Relaxed point defects in MgZnSn2As4 (I-4)

Each is one defect in a periodic cell, named by the atoms that it adds and removes. Nearby atoms may have rearranged, and its site needn't be the most stable one. Unless it was free, the lattice is the bulk crystal's, which may come from another functional.

One interstitial H atom (As24HMg6Sn12Zn6, charge +1), relaxed in r2SCAN+rVV10:
49
Lattice="2.9711 -8.9134 -5.9239 2.9711 8.9134 -5.9239 8.9134 -2.9711 5.9239" pbc="T T T"
Zn 5.974 -2.988 -8.89
Sn 9.047 -0.095 -8.825
Zn 5.586 3.223 -8.621
As 4.542 -4.396 -7.453
As 7.396 -1.58 -7.446
As 4.475 1.49 -7.396
Sn 6.1 -5.902 -6.025
Mg 3.03 -2.962 -5.939
Mg 8.938 -2.98 -5.916
Mg 14.743 -2.987 -5.949
Sn 6 -0.009 -5.905
Sn 11.873 0.004 -5.906
Mg 2.967 2.968 -5.9
Sn 5.933 5.967 -5.901
As 4.633 -7.553 -4.578
As 7.54 -4.509 -4.372
As 13.452 -4.537 -4.375
As 4.406 -1.424 -4.4
As 10.337 -1.441 -4.384
As 7.561 1.427 -4.404
As 4.408 4.497 -4.393
H 4.243 -6.467 -3.556
Zn 8.961 -5.963 -2.975
Sn 5.95 -2.968 -2.973
Sn 11.873 -3.009 -2.967
Zn 2.987 0.002 -2.972
Zn 8.943 -0.01 -2.954
Sn 6.01 2.975 -2.99
Zn 8.941 5.912 -2.957
As 4.484 1.389 -1.581
As 10.322 -10.44 -1.534
As 7.513 -7.332 -1.521
As 10.354 -4.558 -1.512
As 4.398 -4.507 -1.503
As 1.551 -1.366 -1.499
As 7.507 -1.428 -1.531
As 10.374 1.41 -1.526
As 7.511 4.529 -1.511
Mg 5.952 -5.94 -0.011
Sn 8.931 -2.981 -0.003
Mg 5.986 -0.007 -0.011
Sn 8.935 2.954 -0.002
As 10.451 -7.412 1.494
As 7.358 -4.398 1.515
As 4.601 -1.574 1.51
As 10.48 -1.551 1.531
As 7.383 1.524 1.524
Sn 8.905 -5.894 2.978
Sn 8.935 -0.011 2.961

One interstitial H atom (As24HMg6Sn12Zn6, charge -1), loosely relaxed in r2SCAN+rVV10:
49
Lattice="2.9711 -8.9134 -5.9239 2.9711 8.9134 -5.9239 8.9134 -2.9711 5.9239" pbc="T T T"
Sn 8.866 0.02 -8.863
Zn 5.842 -3.041 -8.81
As 4.384 -4.578 -7.577
As 7.319 -1.566 -7.439
As 4.506 1.588 -7.445
Sn 5.92 -5.936 -5.986
Mg 3.048 -3.042 -6.003
Mg 2.983 -8.879 -5.891
Mg 8.893 -2.947 -5.918
Sn 5.918 0.011 -5.908
Sn 5.918 5.952 -5.88
As 4.386 -7.33 -4.385
As 10.269 -7.159 -4.4
As 7.459 -4.486 -4.415
As 13.473 -4.485 -4.369
As 4.345 -1.437 -4.403
As 10.32 -1.413 -4.388
As 7.485 1.462 -4.403
As 4.36 4.513 -4.349
Zn 2.956 -5.907 -2.962
Sn 5.935 -2.945 -2.973
Zn 8.906 0.028 -2.986
Zn 8.858 -5.83 -2.92
Sn 11.877 -2.965 -2.948
Zn 3.031 0.015 -2.906
Sn 5.902 2.933 -2.918
Zn 8.866 5.969 -2.945
As 7.527 -1.422 -1.558
As 7.465 -7.334 -1.51
As 4.391 -4.496 -1.506
As 10.361 -4.533 -1.489
As 1.541 -1.388 -1.497
As 10.321 1.44 -1.512
As 7.439 4.546 -1.538
As 10.272 -10.511 -1.444
As 4.483 1.323 -1.409
Sn 8.909 -8.881 0.023
Mg 5.944 -5.901 0.016
Sn 8.953 -2.942 0.032
Mg 11.878 0.027 0.009
Sn 8.916 3.055 0.001
Mg 6.14 -0.089 0.163
H 7.525 -1.158 1.442
As 10.469 -7.427 1.531
As 10.565 -1.567 1.539
As 7.354 -4.361 1.551
As 4.482 -1.505 1.561
Sn 8.596 -0.24 2.648
Sn 8.904 -5.907 2.979

One interstitial Li atom (As64LiMg16Sn32Zn16, charge +1), relaxed in r2SCAN+rVV10:
129
Lattice="0 -11.8845 -11.8478 -11.8845 0 -11.8478 11.8845 0 -11.8478" pbc="T T T"
As -1.419 -10.293 -31.131
Mg 2.971 -8.913 -29.616
As -4.371 -10.455 -28.082
As 1.567 -10.461 -28.096
As -1.557 -7.369 -28.099
Sn 0.001 -8.916 -26.666
Zn -8.919 -11.881 -26.642
Zn 2.971 -5.944 -26.65
As -1.511 -4.549 -25.256
As -7.473 -10.476 -25.219
As -1.525 -10.484 -25.227
As 4.408 -10.471 -25.225
As -4.402 -7.353 -25.216
As 1.534 -7.359 -25.224
Sn -2.975 -8.937 -23.711
Sn 2.971 -8.915 -23.7
Mg -5.954 -5.958 -23.696
Mg 0.006 -5.946 -23.696
Mg 5.94 -5.938 -23.687
As 1.419 -10.351 -22.169
As -10.478 -10.339 -22.168
As -4.533 -10.347 -22.168
As 7.324 -10.304 -22.195
As -7.35 -7.496 -22.169
As -1.381 -7.527 -22.195
As 4.525 -7.48 -22.171
As -4.504 -4.415 -22.176
As 1.404 -4.401 -22.176
As -1.439 -1.539 -22.176
Sn 8.899 -11.782 -20.739
Zn -5.957 -8.937 -20.733
Zn 0.009 -8.941 -20.723
Zn 5.934 -8.891 -20.724
Sn -2.954 -6.051 -20.737
Sn 2.969 -5.936 -20.734
Li -2.979 -2.973 -20.723
Zn 0.018 -2.988 -20.72
Zn 5.943 -2.974 -20.726
As -7.391 -10.335 -19.296
As -1.437 -10.333 -19.295
As 4.507 -10.325 -19.305
As -10.437 -7.496 -19.298
As -4.524 -7.539 -19.284
As 1.435 -7.507 -19.305
As 7.379 -7.497 -19.298
As -7.37 -4.386 -19.299
As -1.44 -4.434 -19.272
As 4.503 -4.381 -19.296
As 1.427 -1.56 -19.3
As -4.503 -1.512 -19.274
Mg -2.963 -8.93 -17.759
Mg 2.971 -8.915 -17.765
Mg 8.904 -8.9 -17.761
Sn -5.943 -5.946 -17.773
Sn 5.937 -5.946 -17.778
Mg -8.909 -2.974 -17.775
Mg 2.965 -2.972 -17.775
Mg 8.913 -2.972 -17.769
Sn 0.002 0.001 -17.773
Sn 5.907 -11.853 -17.729
Sn 0.035 -5.978 -17.728
Mg -2.971 -2.97 -17.698
As -4.385 -10.464 -16.251
As -10.309 -4.523 -16.258
As 7.503 -4.521 -16.254
As 4.367 -1.424 -16.257
As 1.566 -10.461 -16.247
As -7.508 -7.369 -16.246
As -1.57 -7.377 -16.231
As 4.378 -7.371 -16.247
As -4.391 -4.526 -16.233
As 1.574 -4.51 -16.233
As -7.516 -1.437 -16.232
As -1.55 -1.418 -16.231
Zn -2.966 -11.88 -14.818
Sn -5.942 -8.915 -14.819
Sn 0.005 -8.926 -14.806
Sn 5.938 -8.907 -14.807
Zn 2.976 -5.953 -14.795
Zn 8.907 -5.953 -14.82
Zn -2.969 -5.939 -14.794
Sn -5.944 -2.974 -14.798
Sn 0.003 -2.972 -14.798
Sn 5.927 -2.98 -14.839
Zn -2.974 -0.006 -14.792
Zn 2.971 -0.002 -14.803
As -1.541 -10.479 -13.368
As 1.529 -7.357 -13.37
As -4.417 -7.346 -13.379
As -7.482 -4.534 -13.368
As -1.531 -4.533 -13.367
As 4.415 -4.534 -13.373
As -10.358 -1.413 -13.371
As -4.411 -1.412 -13.365
As 1.54 -1.411 -13.367
As 7.453 -1.399 -13.406
Sn 8.913 -2.975 -11.953
Sn -2.967 -8.893 -11.865
Sn 2.97 -8.917 -11.856
Sn -8.916 -2.968 -11.852
Sn 2.975 -2.978 -11.853
Mg 0.007 -11.876 -11.846
Mg 0.003 -5.941 -11.838
Sn -2.97 -2.973 -11.849
Mg -5.946 -0.003 -11.837
Mg 0.002 -0.005 -11.839
Mg 5.935 0.001 -11.849
As -1.409 -7.484 -10.322
As -4.536 -4.396 -10.322
As 1.411 -4.395 -10.321
As -7.352 -1.552 -10.321
As -1.405 -1.549 -10.323
As 4.541 -1.548 -10.329
Zn 0.014 -8.895 -8.886
Sn -2.973 -5.938 -8.892
Sn 2.976 -5.942 -8.898
Zn -0.001 -2.974 -8.879
Zn 5.927 -2.966 -8.876
Sn -8.917 -0.006 -8.897
Sn -2.968 -0.009 -8.891
Sn 2.975 -0.012 -8.887
As -4.504 -1.565 -7.451
As -1.439 -4.381 -7.45
As 1.439 -1.565 -7.45
Sn 0.002 -5.941 -5.935
Sn -5.944 -0.006 -5.934
Sn 0.005 -0.001 -5.93
As -1.56 -1.427 -4.405
Sn 0.016 -2.969 -2.991

One interstitial Na atom (As24Mg6NaSn12Zn6, charge -1), relaxed in r2SCAN+rVV10:
49
Lattice="2.9711 -8.9134 -5.9239 2.9711 8.9134 -5.9239 8.9134 -2.9711 5.9239" pbc="T T T"
Mg 6.028 -0.057 -11.713
Zn 5.973 -3.005 -8.7
As 4.629 1.509 -7.561
As 4.425 -4.574 -7.455
As 7.442 -1.551 -7.398
Mg 3.023 -3.02 -5.965
Sn 6.002 -5.945 -5.949
Mg 8.992 -2.963 -5.901
Sn 5.97 -0.007 -5.92
Sn 11.834 -0.026 -5.824
As 4.315 4.53 -4.485
As 4.454 -7.335 -4.378
As 13.486 -4.585 -4.363
As 7.553 -4.51 -4.404
As 4.41 -1.461 -4.419
As 7.522 1.437 -4.403
As 10.269 -1.405 -4.268
Sn 5.868 2.967 -3.071
Zn 8.944 -5.953 -3.019
Zn 3.025 -5.872 -3.009
Sn 5.988 -2.972 -2.968
Sn 11.921 -3.007 -2.998
Zn 3.024 -0.005 -3.033
Sn 5.976 -8.878 -2.931
Zn 8.846 0.026 -2.851
Sn 11.864 3.005 -2.93
As 7.342 4.705 -1.827
As 10.389 -4.57 -1.558
As 4.427 1.394 -1.579
As 7.541 -7.334 -1.497
As 4.425 -4.513 -1.5
As 1.566 -1.361 -1.549
As 10.255 1.524 -1.468
As 7.475 -1.431 -1.433
As 10.038 -10.866 -1.111
Mg 11.969 -0.106 -0.213
Sn 8.701 3.278 -0.137
Mg 5.982 -5.917 0.016
Sn 9.042 -2.974 -0.015
Sn 2.981 -2.923 -0.014
Mg 6.038 0.172 0.012
As 4.539 -1.392 1.434
As 10.456 -7.439 1.543
As 7.406 -4.34 1.506
As 10.574 -1.537 1.501
Na 10.288 1.386 1.531
As 7.465 1.67 1.507
Zn 5.936 -2.852 2.816
Sn 8.54 -0.416 3.074

One interstitial Na atom (As64Mg16NaSn32Zn16, charge +1), relaxed in r2SCAN+rVV10:
129
Lattice="0 -11.8845 -11.8478 -11.8845 0 -11.8478 11.8845 0 -11.8478" pbc="T T T"
As -1.444 -10.326 -31.157
Sn -0.002 -11.881 -29.642
As -4.386 -10.464 -28.112
As 1.581 -10.471 -28.12
As -1.575 -7.375 -28.094
Zn 2.978 -11.883 -26.654
Sn 0.038 -8.902 -26.707
Zn -2.982 -5.961 -26.63
Zn 2.964 -5.939 -26.648
As -1.445 -10.568 -25.324
As -7.482 -10.487 -25.231
As 4.409 -10.477 -25.223
As -4.412 -7.389 -25.186
As 1.53 -7.356 -25.217
As -1.532 -4.544 -25.225
Sn -2.848 -9.056 -23.812
Sn 2.971 -8.919 -23.703
Mg -0.011 -5.953 -23.686
Mg 5.939 -5.945 -23.695
As -4.509 -10.366 -22.185
As -10.49 -10.341 -22.177
As 1.412 -10.339 -22.166
As 7.347 -10.34 -22.176
As -7.387 -7.483 -22.188
As -1.43 -7.499 -22.166
As 4.533 -7.491 -22.176
Na -4.55 -7.421 -22.219
As -4.526 -4.447 -22.17
As 1.407 -4.403 -22.184
As -1.426 -1.558 -22.181
Zn 0.034 -2.94 -20.762
Zn -6.049 -9.024 -20.659
Zn -0.006 -8.92 -20.731
Zn 5.939 -8.918 -20.733
Zn 11.874 -8.913 -20.735
Sn 2.971 -5.942 -20.748
Zn -5.943 -2.995 -20.747
Zn 5.94 -2.983 -20.734
Sn -2.85 -5.831 -20.606
As -1.439 -10.33 -19.296
As 4.501 -10.327 -19.304
As -10.463 -7.499 -19.304
As -4.495 -7.484 -19.291
As 1.434 -7.502 -19.31
As 7.376 -7.507 -19.304
As -7.385 -4.382 -19.299
As 4.504 -4.389 -19.301
As -4.518 -1.565 -19.32
As 1.445 -1.556 -19.303
As -7.434 -10.374 -19.25
As -1.349 -4.289 -19.218
Mg -8.929 -8.885 -17.763
Mg -2.973 -8.923 -17.766
Mg 2.962 -8.92 -17.778
Mg 8.909 -8.916 -17.777
Sn 0.025 -5.961 -17.754
Sn -5.958 -5.939 -17.768
Sn 5.941 -5.95 -17.781
Sn 11.87 -5.939 -17.776
Mg 2.976 -2.974 -17.778
Mg 8.911 -2.985 -17.759
Mg -3.01 -2.945 -17.75
As 1.558 -10.462 -16.254
As -1.571 -7.367 -16.251
As 4.379 -7.381 -16.254
As -10.326 -4.524 -16.251
As 1.568 -4.512 -16.251
As -7.513 -1.429 -16.254
As -1.553 -1.432 -16.263
As 4.375 -1.419 -16.262
As -4.373 -10.465 -16.243
As -7.511 -7.368 -16.239
As -4.385 -4.523 -16.247
As 7.506 -4.538 -16.24
Sn 5.954 -2.948 -14.85
Sn -5.943 -8.919 -14.818
Sn -0.014 -8.926 -14.825
Sn 5.935 -8.93 -14.822
Zn 2.938 -5.977 -14.839
Zn -2.977 -5.946 -14.804
Sn -5.951 -2.972 -14.822
Sn -0.006 -2.976 -14.817
Zn -3 -0.036 -14.846
Zn 8.915 -0.012 -14.8
As 4.308 -4.44 -13.477
As -1.54 -10.478 -13.375
As -4.414 -7.357 -13.378
As 1.516 -7.362 -13.383
As -7.476 -4.532 -13.378
As -1.538 -4.535 -13.379
As -10.362 -1.414 -13.381
As -4.416 -1.415 -13.379
As 1.518 -1.397 -13.389
As 7.471 -1.419 -13.368
Mg 5.77 -5.818 -11.993
Sn -2.976 -8.915 -11.858
Sn 2.951 -8.934 -11.878
Sn -8.92 -2.973 -11.868
Sn -2.977 -2.975 -11.86
Sn 8.908 -2.993 -11.864
Mg -5.951 -0.01 -11.851
Mg -0.01 -5.948 -11.849
Sn 2.938 -2.941 -11.847
Mg 0.021 -0.02 -11.816
Mg 5.938 -0.002 -11.843
Mg 11.873 -0.009 -11.85
As -1.413 -7.491 -10.331
As -4.536 -4.402 -10.33
As 1.394 -4.399 -10.331
As -7.349 -1.558 -10.332
As -1.413 -1.556 -10.326
As 4.533 -1.553 -10.327
Sn -2.975 -5.949 -8.898
Sn 2.951 -5.929 -8.884
Zn -0.007 -2.977 -8.877
Sn -8.926 -0.017 -8.92
Sn -2.959 -0.022 -8.875
Sn 2.97 -0.008 -8.888
Sn 8.906 -0.004 -8.9
As -1.448 -4.385 -7.454
As -4.507 -1.578 -7.451
As 1.432 -1.566 -7.453
Mg 2.961 -2.973 -5.92
Sn -5.923 -0.015 -5.921
Sn -0.003 -0.007 -5.929
Sn 5.932 -0.009 -5.941
As -1.567 -1.432 -4.401
Sn -0.005 -2.979 -2.974
Zn 2.959 -0.008 -2.967

One interstitial Cl atom (As24ClMg6Sn12Zn6, charge -1), relaxed in r2SCAN+rVV10:
49
Lattice="2.9711 -8.9134 -5.9239 2.9711 8.9134 -5.9239 8.9134 -2.9711 5.9239" pbc="T T T"
Mg 5.945 0.004 -11.818
Zn 5.958 -2.99 -8.86
As 7.361 -1.53 -7.437
As 4.481 1.625 -7.438
As 4.519 -4.41 -7.306
Mg 8.885 -2.972 -5.951
Sn 5.976 -5.96 -5.865
Mg 2.963 -2.959 -5.894
Sn 5.889 0.025 -5.942
Sn 11.885 -0.013 -5.912
Mg 8.891 2.961 -5.925
As 4.398 -7.382 -4.364
As 7.56 -4.52 -4.382
As 4.391 -1.435 -4.383
As 10.279 -1.425 -4.432
As 7.481 1.409 -4.435
As 4.559 4.514 -4.416
As 13.404 -4.402 -4.346
Zn 2.982 -5.924 -2.956
Sn 5.996 -2.961 -2.995
Sn 11.855 -2.89 -2.966
Zn 8.877 -0.007 -3.037
Sn 5.993 2.954 -2.964
Zn 8.889 5.959 -2.963
Sn 5.963 -8.912 -2.943
Zn 8.925 -5.962 -2.937
Zn 2.933 -0.079 -2.932
As 10.27 1.449 -1.684
As 4.458 -4.51 -1.566
As 4.379 1.418 -1.561
As 10.323 -10.509 -1.489
As 7.488 -7.35 -1.49
As 10.368 -4.527 -1.538
As 1.529 -1.462 -1.472
As 7.507 -1.409 -1.529
As 7.45 4.561 -1.54
Mg 5.952 0.049 -0.057
Sn 3.086 -2.958 0.007
Sn 8.893 -3.027 -0.008
Mg 11.822 0.034 -0.014
Sn 8.883 3.012 0
Cl 10.55 1.415 1.397
As 10.468 -7.479 1.528
As 7.306 -4.402 1.515
As 10.465 -1.692 1.525
As 4.594 -1.463 1.516
As 7.291 1.528 1.545
Sn 8.89 -5.931 2.923
Sn 8.918 -0.046 2.987

One interstitial Cl atom (As24ClMg6Sn12Zn6, charge +1), loosely relaxed in r2SCAN+rVV10:
49
Lattice="2.9711 -8.9134 -5.9239 2.9711 8.9134 -5.9239 8.9134 -2.9711 5.9239" pbc="T T T"
Zn 5.932 -3.026 -8.863
Zn 5.515 3.291 -8.568
Sn 9.046 -0.083 -8.518
As 4.583 -4.472 -7.37
As 7.303 -1.601 -7.352
As 4.405 1.553 -7.324
Sn 6.273 -5.989 -6.04
Mg 3.031 -3.003 -5.905
Mg 8.918 -2.964 -5.864
Mg 14.734 -2.925 -5.926
Sn 5.94 0.047 -5.864
Sn 11.901 0.036 -5.836
As 5.371 -8.256 -4.914
Cl 3.322 -6.779 -4.634
As 7.615 1.447 -4.462
As 4.366 -1.404 -4.393
As 10.336 -1.416 -4.354
As 4.405 4.564 -4.422
As 7.532 -4.5 -4.328
As 13.464 -4.503 -4.347
Sn 6.082 3.055 -3.104
Zn 8.971 -5.926 -2.955
Sn 5.912 -2.943 -2.98
Zn 2.957 0.045 -2.987
Sn 11.881 -2.976 -2.931
Zn 8.93 0.026 -2.938
As 4.613 1.426 -1.746
As 10.267 -10.405 -1.553
As 7.503 -1.423 -1.553
As 1.433 -1.306 -1.579
As 7.483 4.632 -1.553
As 10.38 -4.553 -1.48
As 4.349 -4.459 -1.521
As 10.312 1.494 -1.523
As 7.583 -7.275 -1.431
Mg 5.923 -5.868 -0.06
Sn 2.878 -2.868 -0.06
Mg 6.034 0.071 -0.067
Sn 8.936 -2.947 -0.015
Mg 11.814 0.089 0.037
Sn 8.904 3.054 -0.001
As 4.462 -1.387 1.427
As 7.238 -4.261 1.457
As 10.453 -1.495 1.526
As 7.378 1.585 1.53
As 10.334 -7.274 1.58
Sn 8.744 -5.781 2.932
Zn 5.909 -2.847 2.924
Sn 8.916 0.02 2.98

One interstitial Cl atom (As24ClMg6Sn12Zn6, atomic moments summing to 0.6 μB), loosely relaxed in r2SCAN+rVV10:
49
Lattice="2.9711 -8.9134 -5.9239 2.9711 8.9134 -5.9239 8.9134 -2.9711 5.9239" pbc="T T T"
Zn 5.919 -2.964 -8.911
Sn 9.055 -0.111 -8.744
Zn 5.463 3.263 -8.562
As 4.513 -4.366 -7.44
As 7.304 -1.539 -7.428
As 4.335 1.559 -7.284
Sn 6.167 -5.88 -6.086
Mg 2.973 -2.966 -5.897
Mg 8.883 -2.916 -5.908
Sn 5.934 0.054 -5.893
Mg 3.041 -8.782 -5.775
Sn 11.88 0.02 -5.85
As 5.742 -8.318 -5.248
Cl 3.371 -6.791 -4.479
As 7.62 1.457 -4.498
As 7.522 -4.465 -4.362
As 13.443 -4.466 -4.395
As 4.361 -1.392 -4.395
As 4.412 4.591 -4.44
As 10.299 -1.41 -4.349
Sn 6.106 3.086 -3.147
Zn 8.937 -5.921 -2.965
Sn 5.904 -2.942 -2.977
Zn 2.988 0.068 -2.955
Sn 11.856 -2.971 -2.938
Zn 8.866 0.018 -2.927
Zn 9.035 5.904 -2.855
As 4.604 1.542 -1.769
As 7.554 -7.347 -1.506
As 4.337 -4.49 -1.541
As 10.321 -4.516 -1.484
As 7.403 -1.364 -1.496
As 1.478 -1.307 -1.524
As 10.289 1.481 -1.525
As 7.479 4.602 -1.51
As 10.353 -10.457 -1.449
Mg 5.957 -5.898 -0.115
Sn 2.968 -2.87 -0.021
Sn 8.89 -2.905 0
Mg 5.805 0.076 0.002
Sn 8.876 3.013 0.019
Mg 11.769 0.109 0.084
As 7.279 -4.339 1.463
As 7.324 1.554 1.526
As 10.313 -7.291 1.578
As 4.653 -1.651 1.593
As 10.423 -1.493 1.567
Sn 8.788 -5.799 2.967
Sn 8.864 0.021 3.001

One interstitial Cu atom (As24CuMg6Sn12Zn6, charge -1), relaxed in r2SCAN+rVV10:
49
Lattice="2.9711 -8.9134 -5.9239 2.9711 8.9134 -5.9239 8.9134 -2.9711 5.9239" pbc="T T T"
Zn 5.933 -2.934 -8.907
As 4.517 1.561 -7.517
As 4.518 -4.268 -7.38
As 7.348 -1.54 -7.441
Sn 5.94 -5.897 -5.919
Mg 8.864 -2.946 -5.895
Sn 5.898 0.024 -5.936
Mg 3.043 2.966 -5.936
Mg 2.977 8.842 -5.935
As 4.34 -1.461 -4.471
As 7.483 1.512 -4.49
As 4.39 -7.395 -4.438
As 7.554 -4.571 -4.381
As 13.381 -4.503 -4.387
As 10.35 -1.43 -4.43
As 4.409 4.552 -4.404
Sn 5.964 -2.961 -3.077
Zn 8.933 0.074 -3.121
Sn 5.941 -8.91 -2.961
Zn 3.025 -5.969 -2.99
Zn 3.013 -0.083 -2.96
Sn 11.932 2.844 -2.951
Sn 5.929 2.97 -2.979
Sn 11.776 -3.018 -2.886
Zn 8.908 5.697 -2.921
Zn 9.03 -5.859 -2.83
As 7.436 -1.294 -1.779
As 10.409 -10.486 -1.558
As 4.477 -4.537 -1.58
As 7.553 -7.4 -1.541
As 1.566 -1.477 -1.519
As 10.332 1.337 -1.507
As 4.35 1.444 -1.543
As 7.42 4.483 -1.443
As 10.081 -4.232 -1.325
Mg 6.02 -5.946 -0.069
Mg 11.697 -5.816 -0.116
Mg 5.944 0.022 -0.137
Sn 8.974 -8.957 0
Sn 3.053 -3.008 -0.028
Sn 8.899 2.898 0.026
Sn 8.406 -2.426 0.413
As 10.557 -7.513 1.492
As 10.641 -1.583 1.509
As 7.401 -4.568 1.582
As 4.544 -1.536 1.558
As 7.338 1.504 1.626
Cu 6.885 -1.103 2.023
Sn 9.134 -0.004 2.953

One interstitial Cu atom (As64CuMg16Sn32Zn16, charge +1), relaxed in r2SCAN+rVV10:
129
Lattice="0 -11.8845 -11.8478 -11.8845 0 -11.8478 11.8845 0 -11.8478" pbc="T T T"
Mg 0.006 -11.883 -35.528
As -1.424 -10.292 -31.133
As 1.565 -10.462 -28.107
As -4.376 -10.447 -28.082
As -1.558 -7.368 -28.103
Sn 0.001 -8.918 -26.674
Zn -8.92 -11.881 -26.638
As -1.503 -4.552 -25.261
As -7.472 -10.473 -25.221
As -1.525 -10.49 -25.24
As 4.405 -10.469 -25.237
As 1.537 -7.359 -25.236
As -4.398 -7.343 -25.21
Mg 5.929 -11.878 -23.707
Sn -2.973 -8.943 -23.721
Sn 2.971 -8.915 -23.708
Mg -5.952 -5.954 -23.683
Mg 0.012 -5.952 -23.705
As 1.423 -10.355 -22.179
As -10.478 -10.338 -22.167
As -4.532 -10.346 -22.173
As 7.316 -10.292 -22.214
As -7.351 -7.497 -22.167
As -1.373 -7.538 -22.211
As 4.521 -7.475 -22.181
As -4.479 -4.407 -22.162
As 1.409 -4.404 -22.192
As -1.469 -1.548 -22.162
Cu -2.971 -2.985 -20.799
Sn 8.878 -11.767 -20.741
Zn -5.953 -8.935 -20.733
Zn 0.011 -8.948 -20.736
Zn 5.93 -8.884 -20.738
Sn -2.934 -6.064 -20.736
Sn 2.967 -5.936 -20.736
Zn 0.023 -3 -20.733
As -7.39 -10.337 -19.301
As -1.435 -10.333 -19.301
As 4.512 -10.322 -19.311
As -10.438 -7.494 -19.305
As -4.521 -7.539 -19.283
As 1.434 -7.512 -19.312
As 7.376 -7.497 -19.305
As -7.362 -4.383 -19.307
As -1.429 -4.443 -19.307
As 4.504 -4.38 -19.301
As 1.418 -1.563 -19.31
As -4.508 -1.507 -19.314
Mg -8.914 -8.912 -17.776
Mg -2.96 -8.933 -17.761
Mg 2.973 -8.916 -17.767
Mg 8.9 -8.897 -17.765
Sn -5.937 -5.941 -17.779
Sn 5.937 -5.946 -17.781
Mg -2.967 -2.97 -17.774
Mg 2.96 -2.972 -17.784
Sn -0.004 -0.002 -17.78
Sn 5.907 -11.855 -17.726
Sn 0.04 -5.982 -17.723
As -4.384 -10.465 -16.254
As -7.505 -7.365 -16.257
As -10.308 -4.521 -16.267
As -4.375 -4.51 -16.262
As 7.503 -4.521 -16.257
As -1.564 -1.431 -16.259
As 4.365 -1.426 -16.265
As 1.567 -10.463 -16.249
As -1.564 -7.385 -16.23
As 4.375 -7.368 -16.247
As 1.579 -4.51 -16.231
As -7.519 -1.436 -16.23
Zn -2.967 -11.882 -14.819
Sn -5.942 -8.912 -14.826
Sn 0.005 -8.935 -14.8
Sn 5.939 -8.898 -14.802
Zn -8.913 -5.942 -14.813
Zn -2.969 -5.933 -14.813
Zn 2.979 -5.949 -14.79
Zn 8.91 -5.95 -14.822
Sn -5.935 -2.974 -14.812
Sn -0.003 -2.971 -14.812
Sn 5.924 -2.979 -14.844
Zn -2.973 -0.009 -14.811
Zn 2.97 -0.001 -14.813
As -1.543 -10.488 -13.36
As 1.53 -7.358 -13.372
As -4.417 -7.337 -13.393
As -7.476 -4.535 -13.383
As -1.532 -4.534 -13.377
As 4.422 -4.533 -13.367
As -10.363 -1.413 -13.367
As -4.408 -1.41 -13.375
As 1.536 -1.41 -13.381
As 7.445 -1.396 -13.412
Sn 8.91 -2.976 -11.972
Sn -2.97 -8.885 -11.876
Sn 2.971 -8.917 -11.857
Sn -8.909 -2.971 -11.863
Sn -2.97 -2.973 -11.856
Sn 2.968 -2.975 -11.862
Mg -5.943 -5.936 -11.847
Mg 0.001 -5.939 -11.844
Mg -5.944 -0.004 -11.844
Mg 0.001 -0.008 -11.847
As -1.41 -7.484 -10.328
As -4.536 -4.395 -10.328
As 1.41 -4.394 -10.326
As -7.352 -1.551 -10.327
As -1.406 -1.55 -10.329
As 4.536 -1.544 -10.344
Zn 0.008 -8.897 -8.888
Sn -2.973 -5.938 -8.896
Sn 2.976 -5.939 -8.9
Zn -5.941 -2.971 -8.884
Zn -0.001 -2.973 -8.884
Zn 5.92 -2.951 -8.885
Sn -8.917 -0.008 -8.899
Sn -2.967 -0.008 -8.895
Sn 2.977 -0.011 -8.89
As -1.439 -4.381 -7.455
As -4.504 -1.564 -7.455
As 1.439 -1.565 -7.455
Sn 0.001 -5.941 -5.94
Mg -2.972 -2.973 -5.925
Mg 2.981 -2.971 -5.935
Sn -5.943 -0.006 -5.938
Sn 0.006 -0.001 -5.933
As -1.561 -1.427 -4.408
Sn 0.019 -2.968 -2.995

One interstitial O atom (As24Mg6OSn12Zn6, charge -2), loosely relaxed in r2SCAN+rVV10:
49
Lattice="2.9711 -8.9134 -5.9239 2.9711 8.9134 -5.9239 8.9134 -2.9711 5.9239" pbc="T T T"
Mg 5.969 -0.005 -11.771
Zn 5.868 -3.018 -8.812
Sn 8.836 0.03 -8.839
As 4.433 -4.508 -7.498
As 4.496 1.573 -7.464
As 7.32 -1.556 -7.403
Sn 5.951 -5.972 -5.973
Mg 8.957 -3.007 -5.99
Sn 5.877 0.002 -5.894
Sn 11.871 0.019 -5.889
Sn 5.858 5.9 -5.884
As 4.379 -7.326 -4.375
As 10.296 -7.164 -4.371
As 7.484 -4.502 -4.445
As 13.447 -4.499 -4.356
As 4.286 -1.452 -4.422
As 10.309 -1.437 -4.407
As 7.454 1.463 -4.421
As 4.331 4.458 -4.333
Zn 2.945 -5.911 -2.968
Sn 5.908 -2.964 -3.048
Zn 8.902 0.034 -3.023
Zn 8.929 -5.781 -2.903
Sn 11.833 -2.993 -2.924
Sn 5.933 2.949 -2.865
Sn 11.862 2.951 -2.939
Zn 3.072 0.013 -2.848
As 7.432 -1.389 -1.691
As 7.578 4.629 -1.675
As 7.499 -7.344 -1.541
As 4.381 -4.496 -1.529
As 1.513 -1.419 -1.502
As 10.304 1.405 -1.486
As 10.368 -10.463 -1.38
As 10.246 -4.387 -1.397
As 4.554 1.283 -1.337
Mg 11.856 -5.954 -0.123
Mg 5.913 -5.959 -0.045
Mg 11.867 -0.02 0.014
Sn 8.881 3.076 -0.025
Sn 8.715 -2.721 0.199
Mg 6.245 -0.231 0.288
O 7.464 -1.376 1.408
As 10.469 -7.443 1.523
As 7.331 -4.507 1.524
As 4.346 -1.502 1.53
As 10.596 -1.564 1.603
Zn 6.227 -2.629 2.68
Sn 8.716 -0.156 2.745
